Crystal record: Na2BaSnO4 (P-6m2)

Na2BaSnO4 was derived from Na2PbSnO4 (P-6m2; itself a randomly generated crystal) by replacing Pb by Ba.

How was it computed?
The geometry is from PBE (GPAW, 800 eV cutoff) under symmetry constraints. Values from the machine-learned potential MACE-MPA-0 follow a separate relaxation.

Computing times, on virtual CPUs of a shared server
Method | k-points | One run
PBE (GPAW) | 11×11×4 | 3.8 min on 2 CPUs
r2SCAN (VASP) | 11×11×4 | not given
MACE-MPA-0 | n/a | under 1 s on 1 CPU
One run is the wall time to compute the 8-atom cell from scratch, at fixed geometry with those k-points, plus any analysis of its bands, orbitals and charges, which differs between methods.

A machine-learned potential finds that this structure, once disturbed, distorts and gains at least 133 meV per atom. The density of states is a broadened average over interpolated bands, and can be 20% or more from the value at the Fermi level itself.

Where are the atoms?
{"space_group": "P-6m2 (No. 187)", "abc_angstrom": [4.184, 4.184, 9.534], "angles": [90, 90, 120], "sites": [["O", "1a", 0, 0, 0], ["O", "2i", 0.6667, 0.3333, 0.2039], ["O", "1b", 0, 0, 0.5], ["Na", "2g", 0, 0, 0.2417], ["Sn", "1e", 0.6667, 0.3333, 0], ["Ba", "1f", 0.6667, 0.3333, 0.5]]}

What does the calculation predict?
Property | Method and value
Formation energy (eV/atom) | PBE gives −1.654, MACE-MPA-0 gives −1.779
Volume per atom (Å³) | PBE gives 18.07, MACE-MPA-0 gives 18.16
Density of states at E_F (states/eV per atom) | PBE gives 0.10

It has no band gap in PBE, and the states at the Fermi level are mainly O p.

What is known of its stability?
At 0 K, MACE-MPA-0 finds it unstable against strain.